Relaxed structures: amorphous SiO2/HfO2 with an oxide layer of 50% Li and 50% Zr

Each slab has the added oxide between SiO2 below and HfO2 above. Learned potentials melted, quenched and relaxed it. DFT then relaxed only its middle, for up to 12 steps.

A slab (Hf24Li4O106Si24Zr4), relaxed in r2SCAN:
162
Lattice="10.5 0 0 0 10.5 0 0 0 28" pbc="T T F"
O 3.771 7.743 5.173
O 9.585 5.311 5.277
O 9.465 2.635 5.4
O 9.933 0.17 5.452
O 1.26 6.575 5.451
O 5.697 9.625 5.454
O 1.648 9.165 5.551
O 7.476 1.032 5.814
O 9.752 8.157 5.83
O 6.062 6.858 5.945
Si 2.315 7.725 5.87
Si 10.224 6.617 6.015
Si 5.131 8.196 5.96
Si 9.016 1.282 6.168
O 4.958 1.707 6.151
Si 9.757 3.975 6.205
Si 0.182 9.459 6.167
Si 6.038 0.501 6.277
O 5.662 4.224 6.519
O 0.708 3.971 6.922
Si 4.71 3.021 7.089
O 3.136 3.356 7.117
Si 5.891 5.716 7.119
O 8.655 4.036 7.394
O 2.402 7.455 7.48
O 4.741 8.423 7.531
O 9.818 6.382 7.587
O 0.458 9.829 7.743
O 6.136 0.165 7.837
O 9.345 1.273 7.788
Si 1.774 3.389 7.987
O 4.539 5.926 8.01
O 7.151 5.95 8.108
Si 8.667 5.42 8.228
Si 3.788 7.325 8.287
O 1.317 1.88 8.418
Si 0.189 0.711 8.577
O 5.104 2.772 8.633
Si 5.648 10.321 9.32
O 1.951 4.138 9.424
O 4.041 10.107 9.42
O 9.175 5.334 9.776
O 6.462 9.012 9.828
O 3.596 7.637 9.866
O 10.171 0.202 10.015
Si 4.981 2.414 10.206
O 5.883 1.062 10.351
O 3.398 2.21 10.534
O 10.141 7.914 10.455
Si 3.323 9.137 10.503
O 1.746 9.394 10.468
Si 2.14 3.234 10.816
Li 9.469 3.317 10.793
Si 0.2 9.392 10.836
Si 9.348 6.551 10.898
O 7.83 7.067 11.127
O 0.736 2.587 11.241
O 5.638 3.539 11.151
Si 7.084 8.519 11.228
O 8.096 9.683 11.723
O 3.772 9.458 12.002
O 2.727 4.094 12.094
O 8.034 3.784 12.227
O 10.041 5.866 12.163
O 6.037 8.195 12.367
O 10.495 9.805 12.424
Li 0.946 1.203 12.555
Si 6.412 3.707 12.578
Li 1.347 6.119 12.95
Si 8.967 9.792 13.106
Li 7.009 6.705 13.218
O 5.886 5.058 13.347
O 6.128 2.429 13.55
Si 2.367 3.597 13.635
Zr 9.421 4.402 13.641
Hf 4.704 8.93 13.678
O 0.873 4.162 13.767
O 8.679 0.636 13.924
O 2.278 1.975 13.912
O 3.514 7.32 13.971
O 8.618 8.47 13.987
O 8.231 5.855 14.432
O 0.898 7.294 14.366
O 3.362 4.336 14.647
Hf 4.654 5.836 14.841
O 6.115 10.291 14.789
O 8.357 3.205 14.889
O 5.935 7.61 14.887
Hf 7.179 1.576 14.987
O 3.412 9.673 15.091
Zr 9.702 7.063 15.316
O 0.862 9.927 15.465
Zr 2.434 0.867 15.645
Hf 2.242 8.061 15.653
O 9.998 4.914 15.752
Zr 7.139 8.892 15.789
Hf 7.662 4.578 16.265
O 5.811 5.32 16.43
O 9.111 8.661 16.436
O 3.664 6.786 16.517
O 3.977 1.486 16.676
O 8.484 0.715 16.818
O 6.737 2.666 16.798
O 0.792 6.827 16.922
O 8.393 6.352 17.055
O 1.097 1.412 17.151
Hf 10.297 10.222 17.173
O 1.919 9.145 17.563
Hf 10.404 5.004 17.68
O 6.776 8.78 17.7
O 8.72 3.855 17.938
Hf 4.602 5.977 18.187
Hf 8.025 1.995 18.325
O 4.345 4.066 18.302
Hf 4.526 2.171 18.431
O 1.103 3.648 18.367
Hf 8.124 7.646 18.594
Hf 1.171 7.766 18.71
Si 1.135 2.084 18.763
O 9.922 8.96 18.761
O 6.296 1.306 19.046
O 10.082 1.335 19.001
O 2.666 1.476 19.104
O 6.417 6.407 19.054
O 9.957 6.362 19.126
O 2.797 6.494 19.073
O 1.098 2.391 20.723
O 4.603 2.39 20.717
O 8.102 2.391 20.72
O 1.103 7.642 20.733
O 4.605 7.643 20.733
O 8.106 7.645 20.735
O 1.104 5.116 20.921
O 4.604 5.116 20.916
O 8.103 5.118 20.922
O 1.102 10.364 20.921
O 4.602 10.363 20.92
O 8.102 10.364 20.928
Hf 2.852 0.98 21.203
Hf 6.352 0.979 21.205
Hf 9.851 0.982 21.209
Hf 2.854 6.233 21.214
Hf 6.353 6.234 21.213
Hf 9.854 6.234 21.215
Hf 1.102 3.644 22.307
Hf 4.602 3.643 22.302
Hf 8.101 3.643 22.305
Hf 1.102 8.898 22.316
Hf 4.602 8.897 22.317
Hf 8.102 8.896 22.32
O 6.351 2.349 22.674
O 2.853 2.351 22.673
O 9.849 2.351 22.68
O 2.854 4.792 22.735
O 6.35 4.79 22.734
O 9.852 4.791 22.735
O 2.852 7.604 22.687
O 6.354 7.601 22.689
O 9.855 7.603 22.691
O 2.852 10.047 22.738
O 6.349 10.044 22.741
O 9.853 10.046 22.742

A slab (Hf24Li4O106Si24Zr4), relaxed in r2SCAN:
162
Lattice="10.5 0 0 0 10.5 0 0 0 28" pbc="T T F"
O 0.125 0.099 5.007
O 0.422 7.996 5.065
O 2.744 9.601 5.214
O 8.546 9.056 5.311
O 8.246 1.367 5.432
Si 1.164 9.407 5.473
O 7.656 3.997 5.616
O 8.871 6.288 5.575
Si 9.131 0.048 5.714
Si 9.46 7.758 5.795
O 4.395 0.877 6.164
O 6.388 6.367 6.151
O 4.925 8.612 6.229
Si 7.792 2.586 6.421
Si 7.702 5.45 6.351
Si 3.871 9.848 6.399
O 3.899 6.18 6.872
Si 5.206 7.167 6.912
O 3.931 3.467 6.975
O 6.352 2.299 7.075
O 1.158 9.436 7.085
Si 4.771 2.083 7.207
O 9.299 10.493 7.344
O 9.624 7.905 7.43
O 8.867 2.793 7.633
Si 3.706 4.853 7.807
Si 10.282 9.322 7.891
O 7.91 5.144 7.956
O 3.472 9.816 7.987
O 2.251 5.004 8.506
O 5.641 7.363 8.477
O 4.45 1.598 8.72
Si 8.786 3.986 8.744
O 4.5 4.57 9.238
Si 3.996 0.117 9.258
O 10.251 4.438 9.3
O 0.183 9.726 9.447
Si 1.216 5.029 9.718
O 5.269 9.785 9.793
O 7.936 3.249 9.893
Si 5.643 8.183 9.932
O 2.699 0.04 10.214
O 0.953 6.506 10.334
Si 3.791 4.069 10.645
Si 1.215 10.096 10.686
O 2.156 4.257 10.803
O 4.371 7.606 10.849
O 6.973 8.032 10.757
O 4.046 2.567 11.086
Li 8.071 6.724 11.326
Si 7.755 3.407 11.468
O 1.169 8.769 11.616
O 4.5 5.141 11.734
O 0.904 0.814 11.77
O 7.711 4.985 11.779
Si 1.14 7.182 11.805
Si 4.091 6.704 12.141
O 6.346 3.052 12.182
O 8.9 2.606 12.299
O 2.532 6.756 12.528
Li 7.046 8.729 12.57
O 10.416 6.637 12.713
Zr 4.686 1.87 12.847
O 6.01 0.435 12.983
O 3.207 0.155 13.115
Si 1.81 1.048 13.118
O 7.828 6.991 13.245
Zr 6.239 4.974 13.259
O 5.082 6.824 13.444
O 2.527 2.471 13.56
Si 8.793 2.512 13.918
Si 9.3 6.987 13.869
O 4.776 3.773 14.077
O 7.766 3.751 14.39
O 1.121 0.488 14.477
O 8.184 1.184 14.53
O 10.173 2.934 14.621
O 9.798 8.312 14.623
O 7.288 8.979 14.78
Hf 6.426 0.256 14.932
Li 0.6 4.856 14.97
O 9.325 5.741 14.981
O 4.84 9.254 15.02
O 4.682 1.41 15.082
O 6.63 5.597 15.305
Zr 3.165 10.263 15.265
Hf 3.523 3.059 15.502
Hf 5.88 7.553 15.454
Si 8.077 4.874 15.591
O 1.459 6.303 15.972
Zr 0.514 1.799 16.086
O 1.701 3.73 16.055
O 2.031 8.94 16.117
Hf 8.854 9.035 16.216
O 2.517 1.337 16.573
O 9.81 0.23 16.712
Si 1.261 7.704 16.783
O 7.207 0.031 16.925
O 4.585 7.238 16.862
O 7.483 7.583 16.884
O 8.4 4.274 17.013
O 4.06 4.098 17.122
O 10.247 7.973 17.3
O 4.538 0.098 17.556
Hf 2.183 5.172 17.554
O 0.023 2.396 17.922
O 2.087 7.241 18.136
Hf 6.203 0.229 18.587
Hf 2.9 0.569 18.638
O 0.588 4.965 18.589
O 1.048 10.49 18.701
Hf 9.723 0.527 18.797
O 5.972 2.267 18.755
Hf 9.417 3.945 18.77
Hf 7.33 7.287 18.846
Hf 4.161 7.471 18.796
O 5.901 5.883 18.905
Hf 4.968 3.922 18.957
O 5.877 8.685 19.006
O 8.427 9.386 19.216
O 3.292 2.39 19.346
O 3.387 5.512 19.291
Li 0.306 7.033 19.273
O 8.581 2.141 19.416
O 8.583 5.766 19.39
O 3.287 9.208 19.418
O 4.602 0.448 20.988
O 9.854 0.449 21
O 4.602 3.954 20.993
O 9.853 3.951 21.001
O 4.601 7.447 20.99
O 9.854 7.446 21
O 2.075 0.447 21.186
O 7.326 0.449 21.19
O 7.327 3.949 21.19
O 2.072 3.951 21.18
O 2.072 7.445 21.186
O 7.326 7.449 21.192
Hf 3.191 2.2 21.468
Hf 8.444 2.199 21.48
Hf 3.192 5.699 21.473
Hf 8.444 5.701 21.484
Hf 3.19 9.197 21.47
Hf 8.442 9.199 21.482
Hf 0.609 0.447 22.581
Hf 5.852 0.447 22.575
Hf 0.61 3.948 22.582
Hf 5.856 3.949 22.578
Hf 0.607 7.446 22.584
Hf 5.851 7.448 22.578
O 4.559 2.2 22.942
O 4.559 9.2 22.943
O 1.756 2.201 22.997
O 7 2.199 23.002
O 9.814 2.199 22.955
O 1.756 5.694 23.004
O 4.558 5.707 22.951
O 7 5.697 23.006
O 9.811 5.704 22.961
O 1.757 9.195 23.003
O 7.001 9.199 23.006
O 9.815 9.2 22.953

A slab (Hf24Li4O106Si24Zr4), relaxed in r2SCAN:
162
Lattice="10.5 0 0 0 10.5 0 0 0 28" pbc="T T F"
O 7.008 1.477 5.145
O 7.602 4.289 5.178
O 7.91 9.407 5.23
O 3.692 1.853 5.345
O 3.615 4.779 5.446
O 8.846 6.849 5.403
O 2.352 7.379 5.521
O 5.194 10.15 5.549
O 0.074 8.82 5.753
O 2.514 9.981 5.847
Si 6.789 10.482 5.789
Si 7.038 2.917 5.915
Si 9.007 8.393 5.956
Si 3.836 0.393 6.099
Si 3.943 3.288 6.1
Si 7.943 5.652 6.05
Si 1.629 8.667 6.241
Si 2.973 6.073 6.268
O 6.534 6.389 6.362
O 5.534 3.272 6.455
O 1.665 5.462 7.019
O 8.116 2.613 7.081
O 2.869 3.189 7.329
O 4.109 6.675 7.274
O 8.678 5.124 7.414
O 6.96 10.434 7.41
O 0.127 3.354 7.633
O 8.649 8.45 7.554
O 3.984 0.674 7.704
Si 5.672 6.67 7.694
Si 1.584 4.051 7.797
Si 9.042 3.619 7.929
O 1.655 8.47 7.867
Si 7.398 9.168 8.33
O 6.181 8.06 8.389
O 5.913 5.393 8.662
O 2.046 0.224 9.265
Si 3.636 0.669 9.259
Si 1.521 9.192 9.347
O 1.829 4.079 9.431
O 8.757 3.399 9.477
O 3.783 2.203 9.827
O 7.855 9.674 9.767
O 10.488 9.128 9.889
O 4.746 10.319 10.012
Si 5.579 5.274 10.288
Si 2.991 3.499 10.414
Li 5.24 8.492 10.398
O 2.506 8.578 10.522
O 4.093 4.66 10.592
Li 5.754 1.235 10.682
Si 9.119 9.306 10.734
O 6.572 4.058 10.829
Si 8.18 3.866 10.899
O 5.718 6.689 10.967
O 8.863 5.268 11.275
O 8.633 7.948 11.46
O 9.229 0.078 11.725
O 8.55 2.667 11.912
O 2.415 3.024 11.883
Si 2.922 9.296 11.95
O 2.897 0.432 11.964
Si 9.026 6.562 12.213
O 6.703 0.831 12.331
O 4.465 8.913 12.378
Si 8.293 1.174 12.485
O 0.068 6.753 12.613
Li 5.303 7.09 12.687
Si 2.735 1.765 12.885
O 1.779 8.872 13.01
O 4.25 2.022 13.539
O 8.182 6.349 13.592
Hf 5.421 10.334 13.626
O 5.408 5.603 13.94
O 8.747 1.138 14.047
O 1.599 1.469 14
Hf 0.634 7.782 14.139
O 6.728 9.03 14.158
O 6.904 3.448 14.438
Hf 4.851 3.81 14.502
O 9.8 9.216 14.606
O 3.806 9.947 14.699
O 2.582 7.323 14.949
O 3.001 4.256 14.996
O 0.397 5.737 15.133
Hf 7.103 5.7 15.09
Zr 0.413 0.589 15.335
O 10.116 2.874 15.475
Si 3.061 8.827 15.528
Zr 8.016 2.322 15.606
O 6.497 0.697 15.7
Zr 7.963 9.339 15.694
Si 10.183 4.449 15.894
O 1.55 9.369 15.904
Zr 2.332 5.623 16.144
O 8.596 4.655 16.18
O 5.598 4.506 16.34
O 7.247 7.33 16.25
O 9.129 0.528 16.444
O 4.078 8.368 16.693
O 9.416 8.23 17.049
O 4.083 1.199 17.1
O 0.73 4.551 17.158
O 0.912 1.116 17.344
Hf 5.918 0.768 17.734
O 7.62 2.042 17.72
O 3.249 4.774 17.779
O 7.062 9.477 17.78
O 1.949 7.009 17.983
Hf 9.54 1.269 18.34
Hf 5.292 4.706 18.298
Hf 7.873 7.537 18.259
Hf 0.399 8.287 18.351
Hf 2.743 0.929 18.485
O 7.1 5.737 18.451
Hf 3.611 8.197 18.578
O 2.025 9.528 18.718
Li 8.576 4.534 18.792
O 5.15 2.875 19.017
Hf 1.613 4.414 18.96
O 9.789 6.679 19.047
O 4.593 10.044 19.019
O 2.135 2.684 19.14
O 10.004 3.093 19.059
O 4.651 6.553 19.08
O 9.869 9.938 19.093
O 3.271 1.195 20.686
O 8.521 1.178 20.686
O 3.272 4.689 20.68
O 8.521 4.679 20.68
O 3.271 8.197 20.683
O 8.521 8.182 20.684
O 0.551 1.188 20.882
O 5.801 1.186 20.879
O 0.55 4.686 20.882
O 5.8 4.686 20.876
O 0.548 8.191 20.883
O 5.8 8.189 20.878
Hf 4.685 2.937 21.165
Hf 9.936 2.936 21.167
Hf 4.689 6.438 21.161
Hf 9.938 6.435 21.167
Hf 4.684 9.938 21.169
Hf 9.934 9.938 21.17
Hf 2.021 1.191 22.273
Hf 7.27 1.181 22.27
Hf 2.026 4.689 22.268
Hf 7.273 4.681 22.266
Hf 2.023 8.192 22.27
Hf 7.272 8.182 22.269
O 3.319 2.944 22.642
O 8.566 2.93 22.638
O 3.322 6.441 22.634
O 8.57 6.426 22.639
O 3.317 9.943 22.643
O 8.565 9.927 22.644
O 0.876 2.941 22.698
O 6.124 2.934 22.693
O 0.881 6.44 22.693
O 6.128 6.435 22.69
O 0.874 9.943 22.699
O 6.123 9.934 22.697

A slab (Hf24Li4O106Si24Zr4), relaxed in r2SCAN:
162
Lattice="10.5 0 0 0 10.5 0 0 0 28" pbc="T T F"
O 0.666 5.363 5.14
O 9.705 2.914 5.222
O 2.442 7.147 5.509
O 10.183 0.298 5.649
O 4.953 0.424 5.58
O 7.594 1.298 5.66
O 0.193 8.203 5.746
O 2.316 9.972 5.746
Si 9.18 1.547 5.998
Si 10.303 4.247 5.955
O 4.221 5.457 5.988
Si 0.956 6.766 5.963
O 5.508 2.968 6.115
O 4.506 8.368 6.208
Si 0.749 9.684 6.212
Si 6.073 1.426 6.262
O 6.653 5.391 6.253
Si 3.874 9.891 6.283
O 9.153 5.271 6.414
Si 3.725 6.947 6.445
Si 5.353 4.503 6.632
O 0.578 3.699 7.276
Si 7.882 5.614 7.258
O 9.308 1.839 7.597
O 0.909 6.389 7.562
O 6.154 0.969 7.828
O 0.769 9.697 7.845
O 3.804 10.355 7.847
O 7.91 7.113 7.909
O 3.369 6.848 8.041
O 5.13 4.514 8.253
Si 10.492 2.656 8.372
O 7.689 4.542 8.48
O 1.204 1.643 8.75
Si 2.011 6.292 8.748
Si 4.909 0.551 8.797
Si 0.977 0.08 9.197
Si 6.229 4.908 9.318
O 4.424 1.974 9.415
O 2.206 4.814 9.412
Si 7.626 7.31 9.538
O 6.172 6.5 9.65
O 9.972 3.263 9.781
O 7.883 8.852 9.807
Li 8.892 4.798 10
O 1.53 7.261 9.952
O 10.114 10.325 9.995
O 5.445 10.204 10.065
O 2.158 10.296 10.259
O 5.999 3.935 10.55
O 7.842 0.707 10.728
O 8.417 6.469 10.683
Si 8.784 9.87 10.745
Si 4.87 2.755 10.76
Si 2.427 4.498 11.014
Si 6.36 0.369 11.261
O 3.517 3.385 11.316
Si 10.127 3.301 11.453
Si 1.973 7.167 11.52
O 1.019 4.094 11.68
O 2.94 5.879 11.682
O 5.655 1.758 11.754
O 8.811 4.129 11.82
Si 2.355 10.038 11.865
O 2.728 8.471 11.984
O 10.249 1.921 12.229
O 9 9.269 12.205
O 0.641 6.899 12.381
O 3.538 0.384 12.489
O 6.497 9.983 12.584
Zr 7.895 5.812 12.663
O 1.025 10.286 12.761
O 6.173 5.176 13.213
Si 0.299 1.03 13.488
Zr 4.931 0.019 13.888
O 9.449 5.622 13.944
Si 0.127 6.729 13.883
O 7.303 7.526 13.882
O 3.951 2.849 14.091
O 4.613 8.644 14.073
Hf 8.279 9.306 14.118
O 9.432 0.652 14.335
O 10.049 8.145 14.438
O 1.25 1.803 14.511
Hf 5.322 4.093 14.714
O 6.721 2.711 14.871
O 4.078 5.905 15.005
Hf 5.586 7.238 15.038
O 1.122 6.351 15.1
O 6.844 10.485 15.073
Hf 2.876 2.175 15.645
Li 10.428 4.524 15.566
O 4.294 0.623 15.716
Zr 8.295 1.952 15.672
O 6.609 5.516 15.983
O 8.884 3.716 16.388
O 1.566 3.828 16.448
O 8.61 8.898 16.384
O 4.223 3.674 16.502
Hf 0.141 7.908 16.455
O 1.185 9.545 16.465
Zr 2.728 5.564 16.56
O 5.418 8.518 16.612
Hf 5.982 0.087 17.019
O 7.696 1.155 17.323
Hf 7.831 5.175 17.502
O 9.255 6.644 17.523
O 1.521 6.839 17.498
O 2.403 1.501 17.554
O 4.137 6.199 17.829
O 5.137 1.431 18.124
Hf 1.45 10.326 18.207
Hf 8.272 8.31 18.296
Hf 1.082 3.033 18.38
Hf 4.806 3.268 18.411
O 6.809 6.865 18.432
O 0.039 1.343 18.474
Hf 4.918 7.821 18.456
O 6.601 4.102 18.748
O 10.165 9.103 18.755
O 3.205 9.296 18.832
O 6.55 9.451 18.758
O 2.949 3.987 18.894
O 10.152 4.269 18.904
Li 8.695 1.636 18.951
Li 0.993 6.651 19.212
O 1.354 2.821 20.519
O 4.857 2.818 20.514
O 8.356 2.822 20.514
O 1.363 8.071 20.501
O 4.857 8.069 20.512
O 8.356 8.072 20.505
O 1.361 0.101 20.698
O 4.862 0.097 20.711
O 8.358 0.099 20.705
O 1.362 5.346 20.703
O 4.86 5.346 20.704
O 8.36 5.349 20.702
Hf 3.111 4.23 20.998
Hf 6.61 4.232 20.993
Hf 10.109 4.234 20.999
Hf 3.109 9.483 20.99
Hf 6.61 9.484 20.995
Hf 10.11 9.486 20.984
Hf 1.359 1.566 22.099
Hf 4.861 1.569 22.1
Hf 8.36 1.57 22.098
Hf 1.363 6.823 22.087
Hf 4.861 6.817 22.095
Hf 8.361 6.822 22.09
O 3.106 0.42 22.518
O 6.612 0.42 22.526
O 10.112 0.422 22.515
O 3.109 2.862 22.474
O 6.608 2.863 22.469
O 10.103 2.866 22.476
O 3.112 5.672 22.519
O 6.611 5.67 22.518
O 10.112 5.677 22.517
O 3.104 8.115 22.465
O 6.613 8.112 22.467
O 10.111 8.117 22.455

A slab (Hf24Li4O106Si24Zr4), relaxed in r2SCAN:
162
Lattice="10.5 0 0 0 10.5 0 0 0 29" pbc="T T F"
O 9.567 7.525 5.487
O 6.724 8.22 5.466
O 1.742 6.793 5.943
O 4.538 7.1 5.987
Si 8.147 7.855 6.255
Si 5.357 8.448 6.404
Si 0.199 6.823 6.465
O 7.968 3.675 6.636
O 10.166 5.298 6.715
Si 3.17 6.574 6.715
O 4.016 9.436 6.746
O 6.979 1.038 6.928
O 5.403 3.307 6.916
O 3.407 5.007 6.967
O 8.493 9.266 7.037
O 7.877 6.436 7.1
Si 6.842 2.643 7.264
Si 8.683 5.002 7.321
Si 7.304 10.127 7.749
O 6.141 8.973 7.761
Si 4.506 4.257 7.882
O 0.11 7.643 7.867
O 3.148 7.397 8.12
Si 3.329 9.028 8.194
O 1.824 9.548 8.444
O 5.345 5.358 8.796
O 6.963 2.756 8.873
O 3.683 3.305 8.893
O 8.854 4.557 8.895
Si 0.592 8.653 9.031
O 7.638 0.006 9.275
O 9.391 1.949 9.521
O 4.172 9.455 9.51
O 10.077 9.801 9.514
Li 1.914 0.939 9.557
Si 8.339 3.201 9.645
Si 9.036 0.423 9.977
Si 5.537 5.83 10.31
O 0.833 7.728 10.299
Li 4.257 2.908 10.522
O 5.259 7.398 10.52
Si 4.406 8.699 10.949
O 7 5.57 10.969
O 2.131 5.623 11.113
O 1.826 0.25 11.179
O 4.579 4.853 11.205
O 8.096 3.183 11.26
Si 1.747 7.142 11.46
O 8.826 0.613 11.559
O 3.052 8.09 11.61
Si 3.208 4.859 12.046
O 5.085 9.718 12.008
Si 7.998 1.859 12.223
O 2.841 3.266 12.211
O 6.413 1.457 12.277
Si 7.126 5.653 12.598
Si 1.578 0.104 12.709
O 0.929 7.08 12.859
Si 5.991 0.078 13.049
O 6.627 7.145 13.063
O 8.623 5.414 13.171
O 0.372 9.598 13.243
O 1.126 1.512 13.393
Si 1.78 2.952 13.444
O 7.352 9.813 13.402
O 0.682 4.135 13.458
O 6.092 4.746 13.463
O 3.293 5.583 13.496
O 2.893 10.101 13.582
O 8.59 2.167 13.696
Si 0.568 8.183 13.979
Zr 9.203 3.999 14.43
O 5.452 0.588 14.549
Zr 7.774 8.132 14.498
O 4.434 7.982 14.559
Zr 5.279 6.098 14.725
Si 3.259 9.039 14.732
O 9.77 7.704 14.791
Li 8.044 0.544 14.887
O 2.521 3.225 14.87
O 1.846 8.211 15.023
Zr 2.036 5.088 15.199
O 6.948 6.741 15.656
O 7.796 4.002 15.797
O 0.112 4.632 15.881
O 7.562 9.47 15.933
O 3.959 5.186 15.977
O 3.718 9.985 16.038
Si 4.867 0.743 16.071
Li 9.369 6.492 16.372
O 4.606 2.25 16.542
O 5.64 0.152 17.46
O 2.026 5.246 17.498
O 9.243 2.708 17.669
O 2.052 2.771 17.726
Hf 3.811 3.899 17.702
O 2.099 7.946 17.748
O 9.216 7.934 17.685
Hf 7.59 4.027 17.777
O 9.157 5.302 17.826
O 5.537 8.035 17.773
O 9.233 10.432 17.796
O 5.705 4.864 17.856
Hf 7.442 9.101 17.892
O 2.03 10.434 17.921
Hf 0.365 3.901 18.005
Hf 3.773 9.042 18.129
Hf 0.387 9.15 18.222
O 7.185 2.399 19.014
Hf 9.116 1.318 19.195
Hf 2.123 1.388 19.247
O 4.031 2.4 19.237
Hf 2.122 6.471 19.222
Hf 5.633 6.456 19.206
Hf 5.622 1.21 19.3
Hf 9.1 6.598 19.334
O 7.356 7.633 19.401
O 0.358 2.409 19.522
O 3.763 5.066 19.546
O 3.85 7.58 19.551
O 0.391 7.675 19.605
O 7.319 10.369 19.623
O 0.447 5.112 19.679
O 7.434 5.14 19.712
O 3.965 10.335 19.69
O 0.319 10.404 19.784
O 2.122 1.005 21.367
O 5.634 1.006 21.364
O 9.127 1.012 21.364
O 2.131 6.255 21.359
O 5.626 6.257 21.361
O 9.126 6.26 21.358
O 2.128 3.725 21.555
O 5.627 3.727 21.551
O 9.127 3.732 21.559
O 2.126 8.977 21.556
O 5.627 8.979 21.56
O 9.126 8.982 21.555
Hf 0.379 4.844 21.842
Hf 3.877 4.843 21.842
Hf 7.376 4.846 21.841
Hf 0.376 10.097 21.848
Hf 3.876 10.091 21.847
Hf 7.377 10.098 21.849
Hf 2.126 2.258 22.95
Hf 5.628 2.26 22.946
Hf 2.126 7.505 22.945
Hf 5.626 7.506 22.948
Hf 9.126 7.51 22.943
Hf 9.127 2.259 22.95
O 0.374 0.964 23.325
O 3.879 0.963 23.316
O 7.381 0.965 23.324
O 0.379 6.213 23.313
O 3.877 6.211 23.317
O 7.376 6.214 23.316
O 0.378 3.407 23.373
O 3.878 3.405 23.372
O 7.375 3.408 23.37
O 0.375 8.655 23.372
O 3.873 8.653 23.375
O 7.377 8.655 23.373

A slab (Hf24Li4O106Si24Zr4), relaxed in r2SCAN:
162
Lattice="10.5 0 0 0 10.5 0 0 0 29" pbc="T T F"
O 8.241 4.316 5.494
O 5.349 4.508 5.626
O 0.232 5.026 5.613
O 10.277 2.437 6.015
O 2.716 5.594 6.027
O 0.695 7.567 6.083
Si 9.689 3.949 6.199
Si 6.854 4.629 6.308
O 0.072 10.287 6.262
Si 1.188 6.043 6.43
O 2.595 9.152 6.442
O 8.18 1.117 6.455
Si 3.985 4.705 6.552
O 5.634 1.477 6.675
Si 0.996 9.025 6.75
Si 9.772 1.103 6.813
O 3.477 3.138 6.79
O 6.851 6.189 6.818
O 5.046 8.304 7.255
Si 7.044 1.832 7.37
Si 4.295 1.884 7.487
O 6.988 3.467 7.46
Si 3.743 9.258 7.591
O 3.729 0.395 7.805
O 9.613 4.097 7.826
O 4.532 5.652 7.802
Si 5.669 6.847 7.757
O 0.929 5.877 8.041
O 0.747 9.041 8.36
O 9.845 1.242 8.465
O 7.288 1.22 8.866
O 4.702 2.615 8.872
Si 10.188 5.199 8.865
O 3.22 8.6 8.984
O 8.946 6.193 9.149
O 6.398 7.083 9.182
Li 1.773 7.414 9.321
Si 8.711 0.757 9.482
O 8.866 9.656 9.593
O 6.402 4.63 9.718
Si 7.395 5.958 9.814
Si 10.403 9.081 9.783
Si 5.014 3.716 10.028
O 0.651 4.687 10.14
O 3.546 4.397 10.266
O 0.035 7.681 10.437
Li 3.526 8.151 10.724
O 8.792 1.633 10.82
O 0.55 10.205 10.801
Si 2.159 5.048 10.865
O 2.36 6.61 11.038
O 5.547 2.981 11.378
O 7.681 6.04 11.41
Zr 7.276 2.175 11.898
Li 0.6 7.028 11.956
Si 0.945 10.424 12.334
O 6.765 0.392 12.376
O 1.969 4.387 12.366
O 2.511 9.978 12.438
O 0.576 1.506 12.621
O 7.443 8.353 12.562
Si 7.951 6.834 12.775
O 4.881 9.079 12.786
Si 6.427 9.495 13.064
O 8.63 2.835 13.242
O 9.482 6.706 13.303
Si 10.077 2.246 13.628
O 0.242 9.67 13.59
Si 3.625 9.764 13.608
Si 1.852 4.356 13.944
O 7.059 6.16 13.975
O 4.021 0.716 14.174
O 0.499 3.455 14.288
O 1.525 5.831 14.64
O 3.031 3.603 14.734
O 6.585 9.716 14.667
O 4.47 6.322 14.782
O 3.16 8.76 14.796
O 9.821 1.427 15.047
Si 6.003 6.132 15.197
Zr 9.928 6.673 15.3
O 8.829 8.55 15.421
Hf 0.275 10.128 15.556
Zr 3.527 1.91 15.668
O 9.484 4.89 15.838
Zr 2.874 7.027 15.772
Si 7.328 8.921 15.839
O 1.85 0.746 15.941
O 0.873 8.145 15.923
Li 7.045 2.999 16.091
O 6.171 4.785 16.067
O 6.446 7.509 16.123
O 5.491 1.779 16.272
Hf 10.23 3.151 16.38
O 8.638 2.545 17.284
O 7.114 9.698 17.261
O 1.765 6.503 17.497
O 4.24 6.561 17.526
O 9.384 6.848 17.519
O 3.746 3.121 17.63
O 10.078 9.828 17.572
O 1.046 3.172 17.718
O 4.51 9.81 17.827
Hf 5.292 4.537 17.942
Hf 0.45 8.011 18.012
Hf 5.714 1.014 18.096
Hf 5.719 8.017 18.232
O 6.602 6.056 18.549
O 6.447 3.096 18.589
O 1.94 1.06 19.227
Hf 2.436 3.038 19.191
Hf 8.663 9.945 19.176
O 7.261 0.851 19.291
Hf 8.368 2.716 19.274
Hf 2.918 6.368 19.288
Hf 8.398 6.467 19.256
O 1.981 8.351 19.273
O 7.3 8.328 19.399
Hf 3.114 10.062 19.364
O 9.121 4.609 19.616
O 4.519 1.121 19.723
O 1.748 4.846 19.678
O 4.336 4.81 19.689
O 9.783 8.138 19.737
O 9.649 1.181 19.765
O 4.474 8.055 19.778
O 3.239 2.928 21.396
O 8.489 2.922 21.396
O 3.238 6.423 21.395
O 8.488 6.426 21.395
O 3.237 9.922 21.394
O 8.487 9.924 21.397
O 0.518 2.923 21.592
O 5.767 2.923 21.594
O 0.516 6.419 21.593
O 5.767 6.425 21.591
O 0.514 9.922 21.592
O 5.768 9.924 21.593
Hf 4.655 1.173 21.877
Hf 9.903 1.173 21.878
Hf 4.653 4.674 21.879
Hf 9.903 4.671 21.879
Hf 4.653 8.174 21.878
Hf 9.902 8.17 21.878
Hf 1.991 2.922 22.982
Hf 7.241 2.923 22.983
Hf 1.99 6.42 22.982
Hf 7.239 6.423 22.981
Hf 1.989 9.921 22.979
Hf 7.241 9.923 22.983
O 3.287 1.175 23.347
O 0.846 1.173 23.405
O 6.095 1.173 23.407
O 8.538 1.176 23.354
O 0.844 4.671 23.409
O 3.287 4.676 23.354
O 6.094 4.675 23.406
O 8.535 4.674 23.351
O 0.846 8.171 23.402
O 3.288 8.173 23.353
O 6.096 8.176 23.405
O 8.538 8.173 23.354
